Relaxed point defects in HfZr5N3 (Cmmm)

Each is one defect in a periodic cell, named by the atoms that it adds and removes. Nearby atoms may have rearranged, and its site needn't be the most stable one. Unless it was free, the lattice is the bulk crystal's, which may come from another functional.

One interstitial N atom (Hf8N25Zr40), relaxed in r2SCAN with the lattice free:
73
Lattice="7.6863 -0.1609 -6.5588 15.3731 -0.3212 0.0008 11.7679 -11.6658 -16.3979" pbc="T T T"
Zr 21.002 -11.653 -21.369
Zr 28.683 -11.898 -21.315
Zr 31.122 -10.543 -19.697
Zr 23.438 -10.381 -19.667
Hf 26.905 -9.765 -19.698
Hf 19.221 -9.603 -19.663
Zr 28.688 -11.815 -17.993
Zr 20.996 -11.737 -18.045
Zr 23.384 -10.385 -16.403
Zr 15.778 -10.222 -16.404
N 13.622 -9.824 -16.402
Hf 26.88 -9.762 -16.4
Hf 19.27 -9.601 -16.401
N 23.203 -8.117 -16.402
N 15.597 -7.915 -16.402
N 27.052 -8.263 -14.772
Zr 13.964 -8.17 -14.81
Zr 21.655 -8.247 -14.758
N 19.376 -8.087 -14.76
Zr 24.76 -8.002 -14.761
Zr 17.103 -7.836 -14.757
N 23.202 -8.111 -13.11
N 15.516 -7.95 -13.135
Zr 19.495 -6.516 -13.115
Zr 11.807 -6.352 -13.132
Zr 23.01 -5.856 -13.118
Zr 15.322 -5.694 -13.125
Zr 13.968 -8.087 -11.488
N 19.366 -8.104 -11.472
N 11.689 -7.926 -11.486
Zr 17.074 -7.844 -11.483
Zr 9.416 -7.675 -11.488
Zr 25.412 -4.516 -11.483
Zr 17.728 -4.36 -11.487
N 23.13 -4.272 -11.477
N 15.447 -4.113 -11.487
Zr 20.843 -4.101 -11.478
Zr 13.16 -3.946 -11.483
Zr 21.65 -8.333 -11.436
Zr 19.488 -6.497 -9.844
Zr 11.805 -6.345 -9.844
Zr 22.999 -5.851 -9.841
Zr 15.33 -5.688 -9.842
N 19.284 -4.236 -9.843
N 11.601 -4.08 -9.842
Zr 17.727 -4.352 -8.201
Zr 10.041 -4.203 -8.202
N 15.446 -4.113 -8.203
Zr 20.844 -4.097 -8.202
N 7.759 -3.952 -8.204
Zr 13.159 -3.949 -8.204
N 19.288 -4.246 -6.563
N 11.606 -4.089 -6.563
Hf 15.565 -2.606 -6.564
Hf 7.893 -2.44 -6.565
Zr 19.067 -1.979 -6.561
Zr 11.382 -1.824 -6.561
N 22.971 -0.553 -6.562
N 15.367 -0.349 -6.562
Zr 13.813 -0.473 -4.923
N 19.192 -0.431 -4.918
Zr 6.096 -0.319 -4.918
N 11.518 -0.253 -4.932
Hf 15.57 -2.598 -3.281
Hf 7.883 -2.437 -3.286
Zr 11.375 -1.808 -3.291
Zr 3.691 -1.651 -3.273
N 15.366 -0.355 -3.27
N 7.68 -0.195 -3.296
Zr 13.782 -0.48 -1.649
Zr 6.127 -0.315 -1.644
N 11.505 -0.269 -1.647
N 3.833 -0.096 -1.635
